Relaxed structures from a DFT study of SiH2F adsorbed on Mo(110)

They can include metastable forms and reference structures, such as a clean host or a free molecule. Learned potentials proposed many of the starting structures, and made any amorphous part.

A slab (FH2Mo64Si), relaxed in rev-vdW-DF2 with the first 32 atoms held:
68
Lattice="10.9074 0 0 -3.6358 10.2836 0 0 0 22.5" pbc="T T F"
Mo 0 0 6
Mo 2.727 0 6
Mo 5.454 0 6
Mo 8.181 0 6
Mo -0.909 2.571 6
Mo 1.818 2.571 6
Mo 4.545 2.571 6
Mo 7.272 2.571 6
Mo -1.818 5.142 6
Mo 0.909 5.142 6
Mo 3.636 5.142 6
Mo 6.363 5.142 6
Mo -2.727 7.713 6
Mo 0 7.713 6
Mo 2.727 7.713 6
Mo 5.454 7.713 6
Mo 0.909 1.285 8.226
Mo 3.636 1.285 8.226
Mo 6.363 1.285 8.226
Mo 9.089 1.285 8.226
Mo 0 3.856 8.226
Mo 2.727 3.856 8.226
Mo 5.454 3.856 8.226
Mo 8.181 3.856 8.226
Mo -0.909 6.427 8.226
Mo 1.818 6.427 8.226
Mo 4.545 6.427 8.226
Mo 7.272 6.427 8.226
Mo -1.818 8.998 8.226
Mo 0.909 8.998 8.226
Mo 3.636 8.998 8.226
Mo 6.363 8.998 8.226
Mo 6.39 5.165 10.434
Mo -0.917 10.258 10.443
Mo 5.447 0.007 10.466
Mo 8.174 0.007 10.469
Mo 10.902 0.003 10.473
Mo -0.908 2.576 10.459
Mo 1.825 2.559 10.472
Mo 4.539 2.585 10.453
Mo 7.269 2.573 10.467
Mo -1.814 5.139 10.458
Mo 0.92 5.138 10.469
Mo 3.655 5.155 10.46
Mo -2.721 7.718 10.468
Mo 0.005 7.708 10.46
Mo 2.724 7.715 10.459
Mo 5.451 7.717 10.47
Mo 3.641 1.231 12.632
Mo 0.88 1.286 12.589
Mo 6.376 1.286 12.643
Mo 9.068 1.288 12.609
Mo 8.195 3.84 12.614
Mo -0.027 3.859 12.621
Mo 5.489 3.866 12.601
Mo -0.914 6.423 12.594
Mo 4.534 6.436 12.602
Mo 7.258 6.418 12.591
Mo 1.802 6.462 12.621
Mo -1.826 8.99 12.593
Mo 0.927 8.96 12.609
Mo 3.625 9.021 12.605
Mo 6.371 8.988 12.605
Mo 2.653 3.915 12.681
H 3.465 1.336 14.463
Si 4.153 2.885 14.465
H 2.623 3.731 14.507
F 4.367 2.911 16.062

A slab (FH2Mo64Si), relaxed in rev-vdW-DF2 with the first 32 atoms held:
68
Lattice="10.9074 0 0 -3.6358 10.2836 0 0 0 22.5" pbc="T T F"
Mo 0 0 6
Mo 2.727 0 6
Mo 5.454 0 6
Mo 8.181 0 6
Mo -0.909 2.571 6
Mo 1.818 2.571 6
Mo 4.545 2.571 6
Mo 7.272 2.571 6
Mo -1.818 5.142 6
Mo 0.909 5.142 6
Mo 3.636 5.142 6
Mo 6.363 5.142 6
Mo -2.727 7.713 6
Mo 0 7.713 6
Mo 2.727 7.713 6
Mo 5.454 7.713 6
Mo 0.909 1.285 8.226
Mo 3.636 1.285 8.226
Mo 6.363 1.285 8.226
Mo 9.089 1.285 8.226
Mo 0 3.856 8.226
Mo 2.727 3.856 8.226
Mo 5.454 3.856 8.226
Mo 8.181 3.856 8.226
Mo -0.909 6.427 8.226
Mo 1.818 6.427 8.226
Mo 4.545 6.427 8.226
Mo 7.272 6.427 8.226
Mo -1.818 8.998 8.226
Mo 0.909 8.998 8.226
Mo 3.636 8.998 8.226
Mo 6.363 8.998 8.226
Mo 4.529 2.549 10.437
Mo 6.351 5.15 10.445
Mo -2.711 7.735 10.437
Mo 2.726 0.001 10.471
Mo 8.181 0.001 10.455
Mo 10.904 0.004 10.466
Mo 1.813 2.573 10.466
Mo 7.266 2.574 10.475
Mo 9.993 2.575 10.458
Mo 0.909 5.141 10.455
Mo 3.633 5.134 10.467
Mo 9.084 5.146 10.475
Mo 0.006 7.708 10.469
Mo 2.737 7.705 10.468
Mo 5.46 7.718 10.467
Mo 1.824 10.28 10.469
Mo 0.908 1.286 12.598
Mo 3.628 1.282 12.596
Mo 6.377 1.257 12.605
Mo 9.083 1.29 12.612
Mo 5.438 3.835 12.636
Mo 8.237 3.817 12.616
Mo -0.006 3.861 12.612
Mo 2.71 3.861 12.599
Mo -0.878 6.423 12.605
Mo 1.817 6.423 12.618
Mo 7.287 6.449 12.636
Mo -1.817 9.008 12.596
Mo 0.906 9 12.6
Mo 3.639 9 12.618
Mo 6.352 9.012 12.599
Mo 4.496 6.462 12.676
H 6.173 3.658 14.335
H 7.698 5.817 14.336
Si 6.008 5.393 14.489
F 5.996 5.402 16.098
